Relaxed crystal structures

Ga5BiP4 (P-3m1), relaxed in r2SCAN+rVV10:
{"group": "P-3m1", "cell": {"a": 3.748, "c": 16.568}, "sites": [["Ga", "1a", 0, 0, 0], ["Ga", "2d", "1/3", "2/3", 0.1622], ["Ga", "2d", "1/3", "2/3", 0.6415], ["Bi", "1b", 0, 0, 0.5], ["P", "2d", "1/3", "2/3", 0.3036], ["P", "2d", "1/3", "2/3", 0.8998]]}

Ga5BiP4 (I-4), relaxed in r2SCAN+rVV10:
{"group": "I-4", "cell": {"a": 8.838, "c": 5.602}, "sites": [["Bi", "2a", 0, 0, 0], ["P", "8g", 0.1932, 0.4, -0.0019], ["Ga", "2c", 0, 0.5, 0.25], ["Ga", "8g", 0.2163, 0.8907, 0.2802]]}

Ga5BiP4 (Pmm2), relaxed in r2SCAN+rVV10:
{"group": "Pmm2", "cell": {"a": 3.815, "b": 3.831, "c": 29.515}, "sites": [["Ga", "1a", 0, 0, 0], ["P", "1b", 0, 0.5, 0.0463], ["Ga", "1d", 0.5, 0.5, 0.0933], ["P", "1c", 0.5, 0, 0.1393], ["Ga", "1a", 0, 0, 0.1858], ["P", "1b", 0, 0.5, 0.2318], ["Ga", "1d", 0.5, 0.5, 0.2783], ["P", "1c", 0.5, 0, 0.3244], ["Ga", "1a", 0, 0, 0.3709], ["P", "1b", 0, 0.5, 0.4169], ["Ga", "1d", 0.5, 0.5, 0.4634], ["P", "1c", 0.5, 0, 0.5094], ["Ga", "1a", 0, 0, 0.5559], ["P", "1b", 0, 0.5, 0.6019], ["Ga", "1d", 0.5, 0.5, 0.6485], ["P", "1c", 0.5, 0, 0.6953], ["Ga", "1a", 0, 0, 0.7468], ["Ga", "1d", 0.5, 0.5, 0.7862], ["Bi", "1b", 0, 0.5, 0.8671], ["Bi", "1c", 0.5, 0, 0.9288]]}

Ga5BiP4 (P3m1), relaxed in r2SCAN+rVV10:
{"group": "P3m1", "cell": {"a": 3.839, "c": 33.63}, "sites": [["Ga", "1a", 0, 0, 0], ["P", "1b", "1/3", "2/3", 0.0234], ["Ga", "1b", "1/3", "2/3", 0.0936], ["P", "1c", "2/3", "1/3", 0.117], ["Ga", "1c", "2/3", "1/3", 0.187], ["P", "1a", 0, 0, 0.2104], ["Ga", "1a", 0, 0, 0.2804], ["P", "1b", "1/3", "2/3", 0.3038], ["Ga", "1b", "1/3", "2/3", 0.3738], ["P", "1c", "2/3", "1/3", 0.3971], ["Ga", "1c", "2/3", "1/3", 0.4672], ["P", "1a", 0, 0, 0.4905], ["Ga", "1a", 0, 0, 0.5605], ["P", "1b", "1/3", "2/3", 0.5839], ["Ga", "1b", "1/3", "2/3", 0.654], ["P", "1c", "2/3", "1/3", 0.6777], ["Ga", "1c", "2/3", "1/3", 0.7478], ["Ga", "1a", 0, 0, 0.7849], ["Bi", "1b", "1/3", "2/3", 0.8409], ["Bi", "1a", 0, 0, 0.9172]]}

Ga5BiP4 (P3m1), relaxed in r2SCAN+rVV10:
{"group": "P3m1", "cell": {"a": 3.848, "c": 132.789}, "sites": [["Ga", "1a", 0, 0, 0], ["P", "1b", "1/3", "2/3", 0.006], ["Ga", "1b", "1/3", "2/3", 0.0237], ["P", "1c", "2/3", "1/3", 0.0296], ["Ga", "1c", "2/3", "1/3", 0.0473], ["P", "1a", 0, 0, 0.0532], ["Ga", "1a", 0, 0, 0.071], ["P", "1b", "1/3", "2/3", 0.0769], ["Ga", "1b", "1/3", "2/3", 0.0946], ["P", "1c", "2/3", "1/3", 0.1005], ["Ga", "1c", "2/3", "1/3", 0.1182], ["P", "1a", 0, 0, 0.1241], ["Ga", "1a", 0, 0, 0.1418], ["P", "1b", "1/3", "2/3", 0.1477], ["Ga", "1b", "1/3", "2/3", 0.1654], ["P", "1c", "2/3", "1/3", 0.1713], ["Ga", "1c", "2/3", "1/3", 0.1891], ["P", "1a", 0, 0, 0.195], ["Ga", "1a", 0, 0, 0.2127], ["P", "1b", "1/3", "2/3", 0.2186], ["Ga", "1b", "1/3", "2/3", 0.2363], ["P", "1c", "2/3", "1/3", 0.2422], ["Ga", "1c", "2/3", "1/3", 0.2599], ["P", "1a", 0, 0, 0.2658], ["Ga", "1a", 0, 0, 0.2836], ["P", "1b", "1/3", "2/3", 0.2895], ["Ga", "1b", "1/3", "2/3", 0.3072], ["P", "1c", "2/3", "1/3", 0.3131], ["Ga", "1c", "2/3", "1/3", 0.3308], ["P", "1a", 0, 0, 0.3367], ["Ga", "1a", 0, 0, 0.3544], ["P", "1b", "1/3", "2/3", 0.3603], ["Ga", "1b", "1/3", "2/3", 0.3781], ["P", "1c", "2/3", "1/3", 0.384], ["Ga", "1c", "2/3", "1/3", 0.4017], ["P", "1a", 0, 0, 0.4076], ["Ga", "1a", 0, 0, 0.4253], ["P", "1b", "1/3", "2/3", 0.4312], ["Ga", "1b", "1/3", "2/3", 0.4489], ["P", "1c", "2/3", "1/3", 0.4548], ["Ga", "1c", "2/3", "1/3", 0.4726], ["P", "1a", 0, 0, 0.4785], ["Ga", "1a", 0, 0, 0.4962], ["P", "1b", "1/3", "2/3", 0.5021], ["Ga", "1b", "1/3", "2/3", 0.5198], ["P", "1c", "2/3", "1/3", 0.5257], ["Ga", "1c", "2/3", "1/3", 0.5434], ["P", "1a", 0, 0, 0.5493], ["Ga", "1a", 0, 0, 0.5671], ["P", "1b", "1/3", "2/3", 0.573], ["Ga", "1b", "1/3", "2/3", 0.5907], ["P", "1c", "2/3", "1/3", 0.5966], ["Ga", "1c", "2/3", "1/3", 0.6143], ["P", "1a", 0, 0, 0.6202], ["Ga", "1a", 0, 0, 0.6379], ["P", "1b", "1/3", "2/3", 0.6438], ["Ga", "1b", "1/3", "2/3", 0.6615], ["P", "1c", "2/3", "1/3", 0.6674], ["Ga", "1c", "2/3", "1/3", 0.6852], ["P", "1a", 0, 0, 0.6911], ["Ga", "1a", 0, 0, 0.7088], ["P", "1b", "1/3", "2/3", 0.7147], ["Ga", "1b", "1/3", "2/3", 0.7324], ["P", "1c", "2/3", "1/3", 0.7384], ["Ga", "1c", "2/3", "1/3", 0.7562], ["Ga", "1a", 0, 0, 0.7659], ["Ga", "1b", "1/3", "2/3", 0.7768], ["Ga", "1c", "2/3", "1/3", 0.788], ["Ga", "1a", 0, 0, 0.7992], ["Ga", "1b", "1/3", "2/3", 0.81], ["Ga", "1c", "2/3", "1/3", 0.8211], ["Ga", "1a", 0, 0, 0.8319], ["Bi", "1b", "1/3", "2/3", 0.846], ["Bi", "1a", 0, 0, 0.8659], ["Bi", "1c", "2/3", "1/3", 0.8826], ["Bi", "1b", "1/3", "2/3", 0.9028], ["Bi", "1a", 0, 0, 0.9195], ["Bi", "1c", "2/3", "1/3", 0.9409], ["Bi", "1b", "1/3", "2/3", 0.9569], ["Bi", "1a", 0, 0, 0.9792]]}

Ga5BiP4 (P1), relaxed in r2SCAN+rVV10:
{"group": "P1", "cell": {"a": 3.86, "b": 3.854, "c": 113.461, "alpha": 89.95, "beta": 89.03, "gamma": 89.98}, "sites": [["Ga", "1a", 0, 0, 0], ["P", "1a", -0.0059, 0.4994, 0.012], ["Ga", "1a", 0.4881, 0.4984, 0.024], ["P", "1a", 0.4822, -0.0018, 0.036], ["Ga", "1a", -0.0238, -0.002, 0.0479], ["P", "1a", -0.0297, 0.4977, 0.0599], ["Ga", "1a", 0.4644, 0.4975, 0.0718], ["P", "1a", 0.4584, -0.0028, 0.0838], ["Ga", "1a", -0.0475, -0.003, 0.0957], ["P", "1a", -0.0534, 0.4967, 0.1077], ["Ga", "1a", 0.4406, 0.4965, 0.1196], ["P", "1a", 0.4347, -0.0038, 0.1316], ["Ga", "1a", -0.0712, -0.0041, 0.1435], ["P", "1a", -0.0772, 0.4956, 0.1554], ["Ga", "1a", 0.4169, 0.4953, 0.1674], ["P", "1a", 0.411, -0.005, 0.1793], ["Ga", "1a", -0.095, -0.0053, 0.1913], ["P", "1a", -0.1009, 0.4944, 0.2032], ["Ga", "1a", 0.3932, 0.4941, 0.2152], ["P", "1a", 0.3872, -0.0062, 0.2271], ["Ga", "1a", -0.1187, -0.0065, 0.239], ["P", "1a", -0.1247, 0.4931, 0.251], ["Ga", "1a", 0.3694, 0.4928, 0.2629], ["P", "1a", 0.3634, -0.0075, 0.2749], ["Ga", "1a", -0.1425, -0.0079, 0.2868], ["P", "1a", -0.1484, 0.4918, 0.2988], ["Ga", "1a", 0.3456, 0.4915, 0.3107], ["P", "1a", 0.3397, -0.0089, 0.3227], ["Ga", "1a", -0.1663, -0.0092, 0.3346], ["P", "1a", -0.1722, 0.4904, 0.3466], ["Ga", "1a", 0.3218, 0.4901, 0.3585], ["P", "1a", 0.3159, -0.0103, 0.3704], ["Ga", "1a", -0.19, -0.0106, 0.3824], ["P", "1a", -0.196, 0.489, 0.3943], ["Ga", "1a", 0.2981, 0.4887, 0.4063], ["P", "1a", 0.2921, -0.0117, 0.4182], ["Ga", "1a", -0.2138, -0.0121, 0.4302], ["P", "1a", -0.2198, 0.4876, 0.4421], ["Ga", "1a", 0.2743, 0.4872, 0.4541], ["P", "1a", 0.2683, -0.0131, 0.466], ["Ga", "1a", -0.2376, -0.0135, 0.4779], ["P", "1a", -0.2436, 0.4862, 0.4899], ["Ga", "1a", 0.2505, 0.4858, 0.5018], ["P", "1a", 0.2446, -0.0146, 0.5138], ["Ga", "1a", -0.2614, -0.0149, 0.5257], ["P", "1a", -0.2673, 0.4847, 0.5377], ["Ga", "1a", 0.2267, 0.4843, 0.5496], ["P", "1a", 0.2208, -0.016, 0.5616], ["Ga", "1a", -0.2851, -0.0164, 0.5735], ["P", "1a", -0.2911, 0.4833, 0.5855], ["Ga", "1a", 0.203, 0.4829, 0.5974], ["P", "1a", 0.197, -0.0174, 0.6093], ["Ga", "1a", -0.3089, -0.0178, 0.6213], ["P", "1a", -0.3148, 0.4819, 0.6332], ["Ga", "1a", 0.1792, 0.4815, 0.6452], ["P", "1a", 0.1733, -0.0188, 0.6571], ["Ga", "1a", -0.3326, -0.0192, 0.6691], ["P", "1a", -0.3386, 0.4805, 0.681], ["Ga", "1a", 0.1555, 0.4802, 0.6929], ["P", "1a", 0.1495, -0.0202, 0.7049], ["Ga", "1a", -0.3564, -0.0205, 0.7168], ["P", "1a", -0.3623, 0.4792, 0.7288], ["Ga", "1a", 0.1317, 0.4788, 0.7407], ["P", "1a", 0.1258, -0.0215, 0.7527], ["Ga", "1a", -0.3801, -0.0213, 0.7647], ["Ga", "1a", 0.6118, 0.4783, 0.7789], ["Ga", "1a", 0.104, 0.4783, 0.7943], ["Ga", "1a", 0.6035, -0.0216, 0.7946], ["Ga", "1a", 0.3446, 0.2331, 0.815], ["Ga", "1a", 0.844, 0.7255, 0.8149], ["Ga", "1a", 0.0821, -0.019, 0.8355], ["Ga", "1a", 0.5812, 0.4823, 0.8358], ["Bi", "1a", 0.0694, 0.4769, 0.8566], ["Bi", "1a", 0.5621, -0.0187, 0.8746], ["Bi", "1a", 1.0531, 0.4718, 0.892], ["Bi", "1a", 0.5442, 0.9829, 0.91], ["Bi", "1a", 0.0357, 0.4729, 0.9278], ["Bi", "1a", 0.5264, -0.0126, 0.9462], ["Bi", "1a", 0.0184, 0.4769, 0.9627], ["Bi", "1a", 0.5088, -0.0113, 0.9822]]}

Ga5BiP4 (P1), relaxed in r2SCAN+rVV10:
{"group": "P1", "cell": {"a": 3.859, "b": 5.433, "c": 81.57, "alpha": 89.59, "beta": 90.35, "gamma": 89.98}, "sites": [["Ga", "1a", 0, 0, 0], ["P", "1a", 0.5, 0.251, 0.0007], ["Ga", "1a", 0.5029, 0.5064, 0.0237], ["P", "1a", 0.0029, 0.7516, 0.0236], ["Ga", "1a", 0.0059, 0.0015, 0.0471], ["P", "1a", 0.5059, 0.2499, 0.0471], ["Ga", "1a", 0.5089, 0.4982, 0.0707], ["P", "1a", 0.0089, 0.7476, 0.0706], ["Ga", "1a", 0.0119, -0.0045, 0.0942], ["P", "1a", 0.5119, 0.2449, 0.0942], ["Ga", "1a", 0.515, 0.493, 0.1178], ["P", "1a", 0.0149, 0.7424, 0.1177], ["Ga", "1a", 0.018, -0.0095, 0.1413], ["P", "1a", 0.5179, 0.2398, 0.1413], ["Ga", "1a", 0.521, 0.4879, 0.1649], ["P", "1a", 0.021, 0.7373, 0.1648], ["Ga", "1a", 0.024, -0.0146, 0.1884], ["P", "1a", 0.524, 0.2348, 0.1884], ["Ga", "1a", 0.5271, 0.4829, 0.212], ["P", "1a", 0.027, 0.7322, 0.212], ["Ga", "1a", 0.0301, -0.0197, 0.2355], ["P", "1a", 0.53, 0.2297, 0.2355], ["Ga", "1a", 0.5331, 0.4778, 0.2591], ["P", "1a", 0.0331, 0.7272, 0.2591], ["Ga", "1a", 0.0361, -0.0247, 0.2826], ["P", "1a", 0.5361, 0.2247, 0.2826], ["Ga", "1a", 0.5392, 0.4727, 0.3062], ["P", "1a", 0.0391, 0.7221, 0.3062], ["Ga", "1a", 0.0422, -0.0298, 0.3297], ["P", "1a", 0.5421, 0.2196, 0.3297], ["Ga", "1a", 0.5452, 0.4677, 0.3533], ["P", "1a", 0.0452, 0.7171, 0.3533], ["Ga", "1a", 0.0483, -0.0348, 0.3768], ["P", "1a", 0.5482, 0.2146, 0.3768], ["Ga", "1a", 0.5513, 0.4627, 0.4004], ["P", "1a", 0.0512, 0.712, 0.4004], ["Ga", "1a", 0.0543, -0.0399, 0.4239], ["P", "1a", 0.5543, 0.2095, 0.4239], ["Ga", "1a", 0.5574, 0.4576, 0.4475], ["P", "1a", 0.0573, 0.707, 0.4475], ["Ga", "1a", 0.0604, -0.0449, 0.471], ["P", "1a", 0.5604, 0.2045, 0.471], ["Ga", "1a", 0.5635, 0.4526, 0.4946], ["P", "1a", 0.0634, 0.702, 0.4946], ["Ga", "1a", 0.0665, -0.0499, 0.5181], ["P", "1a", 0.5664, 0.1995, 0.5181], ["Ga", "1a", 0.5695, 0.4476, 0.5417], ["P", "1a", 0.0695, 0.6969, 0.5417], ["Ga", "1a", 0.0726, -0.055, 0.5652], ["P", "1a", 0.5725, 0.1944, 0.5652], ["Ga", "1a", 0.5756, 0.4425, 0.5888], ["P", "1a", 0.0756, 0.6919, 0.5888], ["Ga", "1a", 0.0787, -0.06, 0.6123], ["P", "1a", 0.5786, 0.1894, 0.6123], ["Ga", "1a", 0.5817, 0.4375, 0.6359], ["P", "1a", 0.0816, 0.6869, 0.6359], ["Ga", "1a", 0.0847, -0.0648, 0.6594], ["P", "1a", 0.5846, 0.1845, 0.6594], ["Ga", "1a", 0.5878, 0.4331, 0.683], ["P", "1a", 0.0877, 0.6819, 0.683], ["Ga", "1a", 0.091, -0.0683, 0.7064], ["P", "1a", 0.591, 0.1796, 0.7066], ["Ga", "1a", 0.5961, 0.4236, 0.7303], ["P", "1a", 0.0939, 0.6763, 0.7299], ["Ga", "1a", 0.0997, 0.9067, 0.7542], ["Ga", "1a", 0.5794, 0.2306, 0.758], ["Ga", "1a", 0.1422, 0.5048, 0.7733], ["Ga", "1a", 0.6336, 0.851, 0.7769], ["Ga", "1a", -0.1384, 0.2421, 0.7953], ["Ga", "1a", 0.4215, 0.6244, 0.8031], ["Ga", "1a", -0.0728, 0.8673, 0.8159], ["Ga", "1a", 0.4026, 0.2075, 0.8191], ["Bi", "1a", 0.4365, 0.3822, 0.8511], ["Bi", "1a", -0.057, -0.1501, 0.85], ["Bi", "1a", 0.4827, 0.8353, 0.8894], ["Bi", "1a", 0.9841, 0.3771, 0.892], ["Bi", "1a", 0.9982, 0.3396, 0.929], ["Bi", "1a", 0.4978, 0.8705, 0.9266], ["Bi", "1a", 0.4972, 0.4024, 0.9696], ["Bi", "1a", -0.0039, 0.8373, 0.968]]}

Ga5BiP4 (P21), relaxed in r2SCAN+rVV10:
{"group": "P2_1", "cell": {"a": 6.821, "b": 6.505, "c": 10.425, "beta": 109.05}, "sites": [["Bi", "2a", 0.9356, 0.375, 0.1995], ["P", "2a", 0.3373, 0.3759, 0.0016], ["P", "2a", 0.5386, 0.3802, 0.4066], ["P", "2a", 0.1372, 0.3767, 0.6047], ["P", "2a", 0.7154, 0.3775, 0.7894], ["Ga", "2a", 0.9397, 0.9645, 0.1961], ["Ga", "2a", 0.3579, 0.0135, 0.0223], ["Ga", "2a", 0.5429, 0.0113, 0.4046], ["Ga", "2a", 0.1337, 0.014, 0.5777], ["Ga", "2a", 0.6946, 0.0147, 0.7968]]}

Ga5BiP4 (Pm), relaxed in r2SCAN+rVV10:
{"group": "Pm", "cell": {"a": 6.63, "b": 3.87, "c": 68.266, "beta": 90.65}, "sites": [["Ga", "1a", 0, 0, 0], ["Ga", "1a", 0.0079, 0, 0.4673], ["Ga", "1a", 0.0206, 0, 0.1379], ["Ga", "1a", 0.0341, 0, 0.4154], ["Ga", "1a", 0.0421, 0, 0.2755], ["Ga", "1a", 0.2974, 0, 0.7704], ["Ga", "1a", 0.3195, 0, 0.9081], ["Ga", "1a", 0.3402, 0, 0.046], ["Ga", "1a", 0.3611, 0, 0.1838], ["Ga", "1a", 0.38, 0, 0.322], ["Ga", "1a", 0.4068, 0, 0.4259], ["Ga", "1a", 0.4415, 0, 0.4646], ["Ga", "1a", 0.6132, 0, 0.6783], ["Ga", "1a", 0.6391, 0, 0.8161], ["Ga", "1a", 0.6597, 0, 0.9541], ["Ga", "1a", 0.6805, 0, 0.0919], ["Ga", "1a", 0.7009, 0, 0.2298], ["Ga", "1a", 0.7264, 0, 0.3669], ["Ga", "1a", 0.9584, 0, 0.7237], ["Ga", "1a", 0.979, 0, 0.8622], ["Ga", "1b", 0.1263, 0.5, 0.6782], ["Ga", "1b", 0.1389, 0.5, 0.8163], ["Ga", "1b", 0.1598, 0.5, 0.954], ["Ga", "1b", 0.1804, 0.5, 0.0919], ["Ga", "1b", 0.2015, 0.5, 0.2297], ["Ga", "1b", 0.2175, 0.5, 0.3684], ["Ga", "1b", 0.2415, 0.5, 0.4455], ["Ga", "1b", 0.4588, 0.5, 0.725], ["Ga", "1b", 0.4795, 0.5, 0.8621], ["Ga", "1b", 0.5, 0.5, 0], ["Ga", "1b", 0.5208, 0.5, 0.1378], ["Ga", "1b", 0.5408, 0.5, 0.2759], ["Ga", "1b", 0.5829, 0.5, 0.4118], ["Ga", "1b", 0.7073, 0.5, 0.4671], ["Ga", "1b", 0.8001, 0.5, 0.7701], ["Ga", "1b", 0.8194, 0.5, 0.9081], ["Ga", "1b", 0.8402, 0.5, 0.0459], ["Ga", "1b", 0.8608, 0.5, 0.1838], ["Ga", "1b", 0.8728, 0.5, 0.4341], ["Ga", "1b", 0.8831, 0.5, 0.3213], ["Bi", "1a", 0.0469, 0, 0.5944], ["Bi", "1a", 0.1983, 0, 0.5516], ["Bi", "1a", 0.3022, 0, 0.5033], ["Bi", "1a", 0.5443, 0, 0.6381], ["Bi", "1b", 0.1932, 0.5, 0.638], ["Bi", "1b", 0.5523, 0.5, 0.5491], ["Bi", "1b", 0.6932, 0.5, 0.5921], ["Bi", "1b", 0.9365, 0.5, 0.5033], ["P", "1a", 0.0163, 0, 0.1034], ["P", "1a", 0.0374, 0, 0.2411], ["P", "1a", 0.0548, 0, 0.3805], ["P", "1a", 0.2924, 0, 0.736], ["P", "1a", 0.3151, 0, 0.8736], ["P", "1a", 0.3358, 0, 0.0115], ["P", "1a", 0.3566, 0, 0.1493], ["P", "1a", 0.3764, 0, 0.2874], ["P", "1a", 0.6347, 0, 0.7816], ["P", "1a", 0.6553, 0, 0.9196], ["P", "1a", 0.6761, 0, 0.0574], ["P", "1a", 0.6966, 0, 0.1953], ["P", "1a", 0.719, 0, 0.3326], ["P", "1a", 0.9545, 0, 0.6888], ["P", "1a", 0.9745, 0, 0.8278], ["P", "1a", 0.9956, 0, 0.9655], ["P", "1b", 0.1345, 0.5, 0.7819], ["P", "1b", 0.1554, 0.5, 0.9196], ["P", "1b", 0.176, 0.5, 0.0575], ["P", "1b", 0.197, 0.5, 0.1952], ["P", "1b", 0.2157, 0.5, 0.3337], ["P", "1b", 0.4567, 0.5, 0.6908], ["P", "1b", 0.4752, 0.5, 0.8277], ["P", "1b", 0.4956, 0.5, 0.9656], ["P", "1b", 0.5164, 0.5, 0.1034], ["P", "1b", 0.5366, 0.5, 0.2414], ["P", "1b", 0.5604, 0.5, 0.378], ["P", "1b", 0.7966, 0.5, 0.7356], ["P", "1b", 0.815, 0.5, 0.8737], ["P", "1b", 0.8358, 0.5, 0.0115], ["P", "1b", 0.8565, 0.5, 0.1494], ["P", "1b", 0.8781, 0.5, 0.2869]]}

Ga5BiP4 (Pmn21), relaxed in r2SCAN+rVV10:
{"group": "Pmn2_1", "cell": {"a": 3.871, "b": 82.183, "c": 5.387}, "sites": [["Ga", "2a", 0, 0.0117, 0.0001], ["Ga", "2a", 0, 0.0586, 0.0001], ["Ga", "2a", 0, 0.1055, 0.0001], ["Ga", "2a", 0, 0.1523, 0.0001], ["Ga", "2a", 0, 0.1992, 0], ["Ga", "2a", 0, 0.2461, 0], ["Ga", "2a", 0, 0.2929, 0.0001], ["Ga", "2a", 0, 0.3398, 0.0016], ["Ga", "2a", 0, 0.3893, 0.93], ["Ga", "2a", 0, 0.4094, 0.386], ["Ga", "2a", 0, 0.5945, 0.2388], ["Ga", "2a", 0, 0.61, 0.7698], ["Ga", "2a", 0, 0.6366, 0.993], ["Ga", "2a", 0, 0.6837, 0.0005], ["Ga", "2a", 0, 0.7305, 0], ["Ga", "2a", 0, 0.7774, 0], ["Ga", "2a", 0, 0.8242, 0.0001], ["Ga", "2a", 0, 0.8711, 0.0001], ["Ga", "2a", 0, 0.918, 0.0001], ["Ga", "2a", 0, 0.9648, 0.0001], ["Bi", "2a", 0, 0.4432, 0.369], ["Bi", "2a", 0, 0.4793, 0.8748], ["Bi", "2a", 0, 0.5161, 0.8383], ["Bi", "2a", 0, 0.5616, 0.3224], ["P", "2a", 0, 0.0352, 0.7494], ["P", "2a", 0, 0.082, 0.7494], ["P", "2a", 0, 0.1289, 0.7494], ["P", "2a", 0, 0.1758, 0.7494], ["P", "2a", 0, 0.2226, 0.7493], ["P", "2a", 0, 0.2695, 0.7493], ["P", "2a", 0, 0.3164, 0.7494], ["P", "2a", 0, 0.3631, 0.7482], ["P", "2a", 0, 0.6603, 0.7494], ["P", "2a", 0, 0.7071, 0.7494], ["P", "2a", 0, 0.7539, 0.7493], ["P", "2a", 0, 0.8008, 0.7493], ["P", "2a", 0, 0.8477, 0.7494], ["P", "2a", 0, 0.8945, 0.7494], ["P", "2a", 0, 0.9414, 0.7494], ["P", "2a", 0, 0.9883, 0.7494]]}

Ga5BiP4 (Pca21), relaxed in r2SCAN+rVV10:
{"group": "Pca2_1", "cell": {"a": 6.62, "b": 41.087, "c": 6.35}, "sites": [["Ga", "4a", -0.0126, 0.0972, 0], ["Ga", "4a", 0.0824, 0.2902, 0.0394], ["Ga", "4a", 0.0831, 0.3835, 0.0395], ["Ga", "4a", 0.0833, 0.4767, 0.0395], ["Ga", "4a", 0.0832, 0.5699, 0.0395], ["Ga", "4a", 0.0829, 0.6631, 0.0395], ["Ga", "4a", 0.0819, 0.7562, 0.0397], ["Ga", "4a", 0.0758, 0.8487, 0.0362], ["Ga", "4a", 0.0807, 0.1969, 0.0407], ["Ga", "4a", 0.1945, 0.9363, 0.2204], ["Bi", "4a", 0.0897, 0.0915, 0.429], ["Bi", "4a", 0.236, 0.0024, 0.2016], ["P", "4a", 0.0841, 0.2904, 0.4123], ["P", "4a", 0.0833, 0.3835, 0.4124], ["P", "4a", 0.0832, 0.4767, 0.4124], ["P", "4a", 0.0832, 0.5699, 0.4124], ["P", "4a", 0.0836, 0.6631, 0.4124], ["P", "4a", 0.085, 0.7564, 0.4123], ["P", "4a", 0.0885, 0.1976, 0.4113], ["P", "4a", 0.0915, 0.8487, 0.4084]]}
